Relaxed structures from a DFT study of gaseous CFCl2I; name: dichlorofluoroiodomethane

They can include metastable forms and fragments. An ion may have rearranged or come apart. Learned potentials proposed many of the starting structures.

The neutral form of CFCl2I (1 C, 2 Cl, 1 F and 1 I atoms, singlet), relaxed in ωB97X-D3(BJ):
5
pbc="F F F"
C -0.065 0.068 -0.062
F -1.045 0.031 -0.984
Cl -0.663 0.927 1.348
Cl 1.314 0.909 -0.751
I 0.459 -1.935 0.449

The cation of CFCl2I (1 C, 2 Cl, 1 F and 1 I atoms, charge +1, doublet), relaxed in ωB97X-D3(BJ):
5
pbc="F F F"
C 0.173 -0.083 -0.128
F 1.143 0.571 -0.719
Cl -1.322 0.011 -1.04
Cl 0.627 -1.647 0.366
I -0.621 1.148 1.52

The anion of CFCl2I (1 C, 2 Cl, 1 F and 1 I atoms, charge -1, doublet), relaxed in ωB97X-D3(BJ):
5
pbc="F F F"
C -0.067 0.198 -0.062
F -1.204 0.318 -0.782
Cl -0.261 1.137 1.434
Cl 1.269 0.861 -1.028
I 0.262 -2.514 0.438
